Relaxed crystal structures

TbRhO3 (Pnma), relaxed in r2SCAN:
{"group": "Pnma", "cell": {"a": 5.774, "b": 7.596, "c": 5.228}, "sites": [["Tb", "4c", 0.0844, 0.25, 0.4697], ["Rh", "4a", 0, 0, 0], ["O", "4c", 0.4519, 0.25, 0.6299], ["O", "8d", 0.1909, 0.5599, 0.6772]]}

TmRhO3 (Pnma), relaxed in r2SCAN:
{"group": "Pnma", "cell": {"a": 5.699, "b": 7.498, "c": 5.164}, "sites": [["Tm", "4c", 0.0865, 0.25, 0.4679], ["Rh", "4a", 0, 0, 0], ["O", "4c", 0.4434, 0.25, 0.6412], ["O", "8d", 0.1883, 0.5649, 0.6746]]}

TmScO3 (Pnma), relaxed in r2SCAN:
{"group": "Pnma", "cell": {"a": 5.651, "b": 7.885, "c": 5.343}, "sites": [["Tm", "4c", 0.0643, 0.25, 0.4773], ["Sc", "4a", 0, 0, 0], ["O", "4c", 0.437, 0.25, 0.6382], ["O", "8d", 0.1926, 0.5725, 0.6893]]}

ErRhO3 (Pnma), relaxed in r2SCAN:
{"group": "Pnma", "cell": {"a": 5.721, "b": 7.519, "c": 5.179}, "sites": [["Er", "4c", 0.0863, 0.25, 0.4682], ["Rh", "4a", 0, 0, 0], ["O", "4c", 0.4455, 0.25, 0.6385], ["O", "8d", 0.1889, 0.5635, 0.675]]}
